Relaxed structures: P-4m2 CdZnTe2(100) [zincblende (110)] on P63mc CdS(10-10)

5 cells of CdZnTe2(100) on 5 of CdS(10-10), with [011] along [1-21-3]; the film is strained by +2.1% and −2.8% in the plane and +0.2% along its normal. The learned potential PET-MAD placed the film on the substrate, for up to three pairs of terminations. DFT then relaxed up to 6 Å on each side of the interface, with the rest of the substrate held and the rest of the film rigid, and the same atoms of each slab alone.

The interface (85 Cd, 60 S, 50 Te and 25 Zn atoms), relaxed in r2SCAN+rVV10:
220
Lattice="4.1492 6.7608 0 -16.597 6.7608 0 0 0 56" pbc="T T F"
S -6.224 4.019 6.981
S -2.075 4.019 6.981
S 2.075 4.019 6.981
S -10.373 10.78 6.981
S -6.224 10.78 6.981
Cd -14.519 6.305 7.733
Cd -10.37 6.305 7.733
Cd -6.221 6.305 7.733
Cd -2.071 6.305 7.733
Cd 2.078 6.305 7.733
Cd -4.149 3.365 8.221
Cd 0 3.365 8.221
Cd -12.447 10.125 8.221
Cd -8.298 10.125 8.221
Cd -4.149 10.125 8.221
S 0.002 0.775 8.37
S -12.446 7.536 8.37
S -8.297 7.536 8.37
S -4.147 7.536 8.37
S 0.002 7.536 8.37
S -8.298 4.176 10.686
S -4.149 4.176 10.686
S 0 4.176 10.686
S -12.448 10.937 10.686
S -8.298 10.937 10.686
Cd -12.448 6.713 10.789
Cd -8.298 6.713 10.789
Cd -4.149 6.713 10.789
Cd 0 6.713 10.789
Cd -12.448 13.474 10.789
Cd -6.224 3.383 11.913
Cd -2.075 3.383 11.913
Cd 2.075 3.383 11.913
S -14.522 7.603 11.913
S -10.373 7.603 11.913
S -6.224 7.603 11.913
S -2.075 7.603 11.913
S 2.075 7.603 11.913
Cd -10.373 10.144 11.913
Cd -6.224 10.144 11.913
S -6.224 4.223 14.308
S -2.075 4.223 14.308
S 2.075 4.223 14.308
Cd -14.522 6.763 14.308
Cd -10.373 6.764 14.308
Cd -6.224 6.764 14.308
Cd -2.075 6.763 14.308
Cd 2.075 6.763 14.308
S -10.373 10.983 14.308
S -6.224 10.983 14.308
S 0 0.842 15.506
Cd -8.299 3.383 15.506
Cd -4.149 3.383 15.506
Cd 0 3.383 15.506
S -12.448 7.603 15.506
S -8.299 7.603 15.506
S -4.149 7.603 15.506
S 0 7.603 15.506
Cd -12.448 10.144 15.506
Cd -8.299 10.144 15.506
Cd 0 0.003 17.902
S -8.299 4.223 17.902
S -4.149 4.223 17.902
S 0 4.223 17.902
Cd -12.448 6.763 17.902
Cd -8.299 6.764 17.902
Cd -4.149 6.764 17.902
Cd 0 6.763 17.902
S -12.448 10.983 17.902
S -8.299 10.983 17.902
Cd -6.224 3.383 19.1
Cd -2.075 3.383 19.1
Cd 2.075 3.383 19.1
S -14.522 7.603 19.1
S -10.373 7.603 19.1
S -6.224 7.603 19.1
S -2.075 7.603 19.1
S 2.075 7.603 19.1
Cd -10.373 10.144 19.1
Cd -6.224 10.144 19.1
S -6.224 4.223 21.495
S -2.075 4.223 21.495
S 2.075 4.223 21.495
Cd -14.522 6.763 21.495
Cd -10.373 6.764 21.495
Cd -6.224 6.764 21.495
Cd -2.075 6.763 21.495
Cd 2.075 6.763 21.495
S -10.373 10.983 21.495
S -6.224 10.983 21.495
S -0.006 0.857 22.629
Cd -4.173 3.311 22.599
S -4.116 7.683 22.572
Cd -8.278 10.057 22.6
Cd 0.026 3.4 22.691
S -8.327 7.538 22.665
S -12.451 7.621 22.689
Cd -12.462 10.148 22.689
Cd -8.292 3.458 22.821
S -0.009 7.547 22.762
S -8.355 11.129 24.895
S -4.306 4.306 24.95
Cd -4.107 6.884 24.967
Cd -12.439 13.436 24.973
S 0.198 4.245 25.106
Cd -8.214 6.686 25.103
Cd -12.614 6.921 25.136
Cd 0.014 6.781 25.229
S -12.584 10.877 25.158
S -8.096 4.162 25.332
Cd -2.088 3.474 25.537
S -6.201 7.906 25.714
Cd -10.345 9.966 25.75
S -1.99 1.067 26.062
Cd -6.302 10.304 26.105
S -10.343 7.535 26.25
S -14.706 7.32 26.403
Cd -5.98 3.109 26.514
S -2.143 7.305 26.523
Cd -14.527 9.816 26.542
Cd -2.034 1.37 28.653
Te 1.537 5.389 28.69
Cd -3.187 6.13 28.671
Te -7.4 11.19 28.707
Te -4.08 3.309 28.764
Cd -10.654 7.104 28.779
Te -5.849 6.9 28.876
Te -12.933 8.72 29.014
Cd -5.32 9.503 29.439
Cd -12.586 11.377 29.537
Te -0.243 2.311 30.787
Te -1.636 6.605 30.95
Zn -5.212 2.461 31.026
Zn 0.395 4.908 30.993
Te -9.1 7.862 30.988
Zn -14.415 8.042 31.034
Zn -8.551 10.448 31.027
Te -7.494 3.795 31.052
Zn -6.868 6.405 31.167
Te -10.59 12.148 31.151
Cd -1.523 1.599 33.202
Te 1.766 5.648 33.179
Cd -3.126 5.734 33.172
Cd -10.675 7.116 33.198
Cd -12.303 11.197 33.225
Te -3.938 3.032 33.262
Te -5.589 7.048 33.34
Te -13.107 8.503 33.288
Cd -4.855 9.75 33.273
Te -7.275 11.142 33.25
Zn -5.3 2.383 35.459
Te -0.028 2.475 35.459
Te -7.497 3.827 35.459
Zn 0.509 5.087 35.459
Zn -6.959 6.439 35.459
Te -1.688 6.532 35.459
Zn -14.428 7.791 35.459
Te -9.156 7.884 35.459
Zn -8.619 10.496 35.459
Te -10.816 11.94 35.459
Cd -1.547 1.669 37.68
Te -3.99 3.015 37.679
Cd -3.207 5.726 37.68
Te 1.819 5.72 37.679
Cd -10.675 7.078 37.68
Te -5.649 7.072 37.679
Te -13.118 8.424 37.679
Cd -4.866 9.782 37.68
Cd -12.335 11.134 37.68
Te -7.309 11.128 37.679
Zn -5.3 2.383 39.9
Te -0.028 2.475 39.9
Te -7.497 3.827 39.9
Zn 0.509 5.087 39.9
Zn -6.959 6.439 39.9
Te -1.688 6.532 39.9
Zn -14.428 7.791 39.9
Te -9.156 7.884 39.9
Zn -8.619 10.496 39.9
Te -10.816 11.94 39.9
Cd -1.547 1.669 42.121
Te -3.99 3.015 42.12
Cd -3.207 5.726 42.121
Te 1.819 5.72 42.12
Cd -10.675 7.078 42.121
Te -5.649 7.072 42.12
Te -13.118 8.424 42.12
Cd -4.866 9.782 42.121
Cd -12.335 11.134 42.121
Te -7.309 11.128 42.12
Zn -5.3 2.383 44.341
Te -0.028 2.475 44.341
Te -7.497 3.827 44.341
Zn 0.509 5.087 44.341
Zn -6.959 6.439 44.341
Te -1.688 6.532 44.341
Zn -14.428 7.791 44.341
Te -9.156 7.884 44.341
Zn -8.619 10.496 44.341
Te -10.816 11.94 44.341
Te -3.924 3.044 46.494
Te 1.885 5.749 46.494
Te -5.584 7.101 46.494
Te -13.053 8.453 46.494
Te -7.244 11.157 46.494
Cd -1.458 1.713 46.68
Cd -3.118 5.769 46.68
Cd -10.587 7.122 46.68
Cd -4.778 9.826 46.68
Cd -12.246 11.178 46.68
Zn 0.146 4.892 48.214
Zn -7.322 6.245 48.214
Zn -14.791 7.597 48.214
Zn -1.513 8.949 48.214
Zn -8.982 10.301 48.214
Te -0.078 2.431 49.022
Te -7.547 3.783 49.022
Te -1.738 6.487 49.022
Te -9.207 7.84 49.022
Te -10.866 11.896 49.022

The strained slab of P-4m2 CdZnTe2(100) [zincblende (110)] alone (25 Cd, 50 Te and 25 Zn atoms), relaxed in r2SCAN+rVV10:
100
Lattice="4.1492 6.7608 0 -16.597 6.7608 0 0 0 33.6" pbc="T T F"
Te -4.165 2.897 6.62
Te 1.645 5.601 6.62
Te -5.824 6.954 6.62
Te -13.293 8.305 6.619
Te -7.484 11.009 6.619
Cd -1.973 1.424 7.365
Cd -3.632 5.481 7.366
Cd -11.101 6.832 7.366
Cd -5.291 9.536 7.364
Cd -12.76 10.889 7.365
Zn -5.289 2.384 8.92
Zn 0.52 5.089 8.92
Zn -6.948 6.44 8.92
Zn -14.416 7.793 8.92
Zn -8.608 10.497 8.92
Te -0.029 2.465 9.01
Te -7.498 3.817 9.009
Te -1.689 6.523 9.01
Te -9.157 7.874 9.01
Te -10.817 11.931 9.009
Cd -1.543 1.627 11.235
Te -3.992 2.979 11.184
Cd -3.203 5.684 11.236
Te 1.816 5.684 11.184
Cd -10.671 7.035 11.235
Te -5.652 7.036 11.184
Te -13.12 8.388 11.184
Cd -4.862 9.74 11.236
Cd -12.331 11.092 11.236
Te -7.311 11.092 11.184
Zn -5.29 2.378 13.418
Te -0.018 2.47 13.417
Te -7.487 3.822 13.417
Zn 0.519 5.082 13.418
Zn -6.95 6.434 13.418
Te -1.678 6.527 13.417
Zn -14.418 7.786 13.418
Te -9.146 7.879 13.417
Zn -8.609 10.491 13.418
Te -10.806 11.935 13.417
Cd -1.537 1.664 15.639
Te -3.98 3.01 15.637
Cd -3.197 5.721 15.639
Te 1.829 5.715 15.637
Cd -10.665 7.073 15.639
Te -5.639 7.067 15.637
Te -13.108 8.419 15.637
Cd -4.856 9.777 15.639
Cd -12.325 11.129 15.639
Te -7.299 11.123 15.637
Zn -5.29 2.378 17.859
Te -0.018 2.47 17.858
Te -7.487 3.822 17.858
Zn 0.519 5.082 17.859
Zn -6.95 6.434 17.859
Te -1.678 6.527 17.858
Zn -14.418 7.786 17.859
Te -9.146 7.879 17.858
Zn -8.609 10.491 17.859
Te -10.806 11.935 17.858
Cd -1.537 1.664 20.08
Te -3.98 3.01 20.078
Cd -3.197 5.721 20.08
Te 1.829 5.715 20.078
Cd -10.665 7.073 20.08
Te -5.639 7.067 20.078
Te -13.108 8.419 20.078
Cd -4.856 9.777 20.08
Cd -12.325 11.129 20.08
Te -7.299 11.123 20.078
Zn -5.29 2.378 22.3
Te -0.018 2.47 22.299
Te -7.487 3.822 22.299
Zn 0.519 5.082 22.3
Zn -6.95 6.434 22.3
Te -1.678 6.527 22.299
Zn -14.418 7.786 22.3
Te -9.146 7.879 22.299
Zn -8.609 10.491 22.3
Te -10.806 11.935 22.299
Te -3.914 3.039 24.452
Te 1.895 5.744 24.452
Te -5.574 7.096 24.452
Te -13.043 8.448 24.452
Te -7.234 11.152 24.452
Cd -1.448 1.708 24.638
Cd -3.108 5.764 24.638
Cd -10.577 7.117 24.638
Cd -4.768 9.821 24.638
Cd -12.237 11.173 24.638
Zn 0.156 4.887 26.172
Zn -7.312 6.239 26.172
Zn -14.781 7.592 26.172
Zn -1.503 8.944 26.172
Zn -8.972 10.296 26.172
Te -0.069 2.426 26.981
Te -7.537 3.778 26.981
Te -1.728 6.482 26.981
Te -9.197 7.835 26.981
Te -10.857 11.891 26.981

The interface (85 Cd, 60 S, 50 Te and 25 Zn atoms), relaxed in r2SCAN+rVV10:
220
Lattice="4.1492 6.7608 0 -16.597 6.7608 0 0 0 56" pbc="T T F"
S -6.224 4.019 6.977
S -2.075 4.019 6.977
S 2.075 4.019 6.977
S -10.373 10.78 6.977
S -6.224 10.78 6.977
Cd -14.519 6.305 7.729
Cd -10.37 6.305 7.729
Cd -6.221 6.305 7.729
Cd -2.071 6.305 7.729
Cd 2.078 6.305 7.729
Cd -4.149 3.365 8.217
Cd 0 3.365 8.217
Cd -12.447 10.125 8.217
Cd -8.298 10.125 8.217
Cd -4.149 10.125 8.217
S 0.002 0.775 8.366
S -12.446 7.536 8.366
S -8.297 7.536 8.366
S -4.147 7.536 8.366
S 0.002 7.536 8.366
S -8.298 4.176 10.682
S -4.149 4.176 10.682
S 0 4.176 10.682
S -12.448 10.937 10.682
S -8.298 10.937 10.682
Cd -12.448 6.713 10.785
Cd -8.298 6.713 10.785
Cd -4.149 6.713 10.785
Cd 0 6.713 10.785
Cd -12.448 13.474 10.785
Cd -6.224 3.383 11.909
Cd -2.075 3.383 11.909
Cd 2.075 3.383 11.909
S -14.522 7.603 11.909
S -10.373 7.603 11.909
S -6.224 7.603 11.909
S -2.075 7.603 11.909
S 2.075 7.603 11.909
Cd -10.373 10.144 11.909
Cd -6.224 10.144 11.909
S -6.224 4.223 14.305
S -2.075 4.223 14.305
S 2.075 4.223 14.305
Cd -14.522 6.763 14.305
Cd -10.373 6.764 14.305
Cd -6.224 6.764 14.305
Cd -2.075 6.763 14.305
Cd 2.075 6.763 14.305
S -10.373 10.983 14.305
S -6.224 10.983 14.305
S 0 0.842 15.502
Cd -8.299 3.383 15.502
Cd -4.149 3.383 15.502
Cd 0 3.383 15.502
S -12.448 7.603 15.502
S -8.299 7.603 15.502
S -4.149 7.603 15.502
S 0 7.603 15.502
Cd -12.448 10.144 15.502
Cd -8.299 10.144 15.502
Cd 0 0.003 17.898
S -8.299 4.223 17.898
S -4.149 4.223 17.898
S 0 4.223 17.898
Cd -12.448 6.763 17.898
Cd -8.299 6.764 17.898
Cd -4.149 6.764 17.898
Cd 0 6.763 17.898
S -12.448 10.983 17.898
S -8.299 10.983 17.898
Cd -6.224 3.383 19.096
Cd -2.075 3.383 19.096
Cd 2.075 3.383 19.096
S -14.522 7.603 19.096
S -10.373 7.603 19.096
S -6.224 7.603 19.096
S -2.075 7.603 19.096
S 2.075 7.603 19.096
Cd -10.373 10.144 19.096
Cd -6.224 10.144 19.096
S -6.224 4.223 21.491
S -2.075 4.223 21.491
S 2.075 4.223 21.491
Cd -14.522 6.763 21.491
Cd -10.373 6.764 21.491
Cd -6.224 6.764 21.491
Cd -2.075 6.763 21.491
Cd 2.075 6.763 21.491
S -10.373 10.983 21.491
S -6.224 10.983 21.491
Cd -0.003 3.269 22.545
S 0.016 7.629 22.649
S -12.44 7.681 22.58
Cd -8.308 10.034 22.61
Cd -4.159 3.402 22.709
S -4.168 7.582 22.674
Cd -4.135 10.134 22.663
Cd -12.435 10.225 22.709
S -0.017 0.764 22.762
S -8.299 7.51 22.781
S 0.087 4.242 24.881
Cd -12.455 6.727 24.908
Cd -4.476 6.63 25.021
Cd 0.176 6.78 25.028
S -8.292 10.943 24.993
S -8.183 4.185 25.065
S -12.376 11.129 25.094
S -4.319 4.075 25.173
Cd -0.006 0.178 25.323
Cd -8.28 6.762 25.308
Cd -14.443 9.892 25.656
Cd -6.169 9.889 25.732
S -2.147 7.15 25.916
Cd -2.023 3.478 26.024
S -14.368 7.57 26.223
Cd -10.347 10.042 26.159
Cd -6.325 2.952 26.326
S -10.5 7.498 26.292
S -2.165 0.976 26.503
S -6.222 7.587 26.512
Zn -2.248 6.454 28.126
Te -1.092 4.236 28.701
Zn -10.483 7.319 28.75
Te -8.507 5.636 28.75
Zn -1.781 1.502 28.911
Te -16.164 6.958 28.968
Te -2.693 8.866 28.985
Te -10.297 9.96 28.982
Zn -4.889 10.091 29.66
Zn -12.348 11.34 29.736
Te -12.066 6.68 30.949
Te -4.51 5.401 30.963
Cd 0.105 5.206 31.13
Cd -7.107 6.314 31.095
Cd -14.641 7.741 31.141
Te 0.961 7.874 31.098
Cd -8.738 10.809 31.204
Cd -5.392 2.831 31.34
Te -6.521 9.133 31.327
Te -14.096 10.501 31.363
Zn -1.8 1.734 33.316
Te -8.709 5.747 33.342
Zn -3.514 5.852 33.316
Zn -10.91 7.204 33.307
Te -2.869 8.482 33.346
Te -10.354 9.838 33.316
Te -1.31 4.363 33.373
Te -16.19 7.065 33.38
Zn -5.066 9.906 33.423
Zn -12.571 11.236 33.413
Cd -5.548 2.508 35.577
Te -4.766 5.218 35.576
Cd 0.26 5.212 35.577
Te -12.234 6.57 35.576
Cd -7.208 6.564 35.577
Cd -14.677 7.917 35.577
Te 1.043 7.923 35.576
Te -6.425 9.275 35.576
Te -13.894 10.627 35.576
Cd -8.868 10.621 35.577
Zn -1.796 1.794 37.797
Te -1.259 4.406 37.797
Te -8.727 5.758 37.797
Zn -3.455 5.851 37.797
Te -16.196 7.111 37.797
Zn -10.924 7.203 37.797
Te -2.918 8.463 37.797
Te -10.387 9.815 37.797
Zn -5.115 9.907 37.797
Zn -12.584 11.259 37.797
Cd -5.548 2.508 40.018
Te -4.766 5.218 40.017
Cd 0.26 5.212 40.018
Te -12.234 6.57 40.017
Cd -7.208 6.564 40.018
Cd -14.677 7.917 40.018
Te 1.043 7.923 40.017
Te -6.425 9.275 40.017
Te -13.894 10.627 40.017
Cd -8.868 10.621 40.018
Zn -1.796 1.794 42.238
Te -1.259 4.406 42.238
Te -8.727 5.758 42.238
Zn -3.455 5.851 42.238
Te -16.196 7.111 42.238
Zn -10.924 7.203 42.238
Te -2.918 8.463 42.238
Te -10.387 9.815 42.238
Zn -5.115 9.907 42.238
Zn -12.584 11.259 42.238
Cd -5.548 2.508 44.459
Te -4.766 5.218 44.458
Cd 0.26 5.212 44.459
Te -12.234 6.57 44.458
Cd -7.208 6.564 44.459
Cd -14.677 7.917 44.459
Te 1.043 7.923 44.458
Te -6.425 9.275 44.458
Te -13.894 10.627 44.458
Cd -8.868 10.621 44.459
Zn -1.825 1.751 46.729
Te -1.27 4.376 46.663
Te -8.739 5.728 46.663
Zn -3.485 5.808 46.729
Te -16.208 7.08 46.663
Zn -10.953 7.16 46.729
Te -2.93 8.432 46.663
Te -10.399 9.784 46.663
Zn -5.144 9.864 46.729
Zn -12.613 11.216 46.729
Cd -5.135 2.715 48.305
Cd 0.674 5.42 48.305
Cd -6.795 6.772 48.305
Cd -14.264 8.124 48.305
Cd -8.455 10.828 48.305
Te -2.939 1.243 49.037
Te -4.599 5.299 49.037
Te -12.067 6.652 49.037
Te -6.258 9.356 49.037
Te -13.727 10.708 49.037

The strained slab of P-4m2 CdZnTe2(100) [zincblende (110)] alone (25 Cd, 50 Te and 25 Zn atoms), relaxed in r2SCAN+rVV10:
100
Lattice="4.1492 6.7608 0 -16.597 6.7608 0 0 0 33.6" pbc="T T F"
Te -1.163 4.461 6.615
Te -8.633 5.814 6.617
Te -16.101 7.166 6.62
Te -2.826 8.516 6.619
Te -10.293 9.87 6.619
Zn -1.385 1.999 7.438
Zn -3.046 6.055 7.438
Zn -10.516 7.409 7.438
Zn -4.707 10.113 7.439
Zn -12.175 11.466 7.439
Cd -5.575 2.492 8.942
Cd 0.235 5.195 8.941
Cd -7.234 6.548 8.942
Cd -14.702 7.9 8.943
Cd -8.893 10.605 8.942
Te -4.779 5.211 9.167
Te -12.248 6.563 9.168
Te 1.028 7.914 9.167
Te -6.439 9.267 9.168
Te -13.908 10.619 9.168
Te -1.221 4.419 11.268
Te -8.689 5.772 11.269
Te -16.158 7.124 11.269
Te -2.88 8.476 11.269
Te -10.348 9.828 11.268
Zn -1.762 1.807 11.35
Zn -3.422 5.863 11.351
Zn -10.89 7.216 11.351
Zn -5.081 9.92 11.351
Zn -12.55 11.272 11.351
Cd -5.55 2.517 13.525
Te -4.767 5.227 13.523
Cd 0.259 5.221 13.525
Te -12.236 6.579 13.523
Cd -7.21 6.573 13.525
Cd -14.678 7.925 13.525
Te 1.042 7.931 13.523
Te -6.427 9.284 13.523
Te -13.895 10.636 13.523
Cd -8.869 10.63 13.525
Zn -1.797 1.803 15.745
Te -1.26 4.415 15.744
Te -8.729 5.767 15.744
Zn -3.457 5.86 15.745
Te -16.197 7.119 15.744
Zn -10.926 7.212 15.745
Te -2.92 8.472 15.744
Te -10.388 9.824 15.744
Zn -5.117 9.916 15.745
Zn -12.585 11.268 15.745
Cd -5.55 2.517 17.966
Te -4.767 5.227 17.964
Cd 0.259 5.221 17.966
Te -12.236 6.579 17.964
Cd -7.21 6.573 17.966
Cd -14.678 7.925 17.966
Te 1.042 7.931 17.964
Te -6.427 9.284 17.964
Te -13.895 10.636 17.964
Cd -8.869 10.63 17.966
Zn -1.797 1.803 20.186
Te -1.26 4.415 20.185
Te -8.729 5.767 20.185
Zn -3.457 5.86 20.186
Te -16.197 7.119 20.185
Zn -10.926 7.212 20.186
Te -2.92 8.472 20.185
Te -10.388 9.824 20.185
Zn -5.117 9.916 20.186
Zn -12.585 11.268 20.186
Cd -5.55 2.517 22.407
Te -4.767 5.227 22.405
Cd 0.259 5.221 22.407
Te -12.236 6.579 22.405
Cd -7.21 6.573 22.407
Cd -14.678 7.925 22.407
Te 1.042 7.931 22.405
Te -6.427 9.284 22.405
Te -13.895 10.636 22.405
Cd -8.869 10.63 22.407
Te -1.272 4.385 24.611
Te -8.741 5.737 24.611
Te -16.209 7.089 24.611
Te -2.932 8.441 24.611
Te -10.4 9.793 24.611
Zn -1.826 1.76 24.676
Zn -3.486 5.816 24.676
Zn -10.955 7.168 24.676
Zn -5.146 9.873 24.676
Zn -12.614 11.225 24.676
Cd -5.137 2.724 26.252
Cd 0.672 5.428 26.252
Cd -6.796 6.78 26.252
Cd -14.265 8.133 26.252
Cd -8.456 10.837 26.252
Te -2.94 1.252 26.985
Te -4.6 5.308 26.985
Te -12.069 6.66 26.985
Te -6.26 9.365 26.985
Te -13.728 10.717 26.985
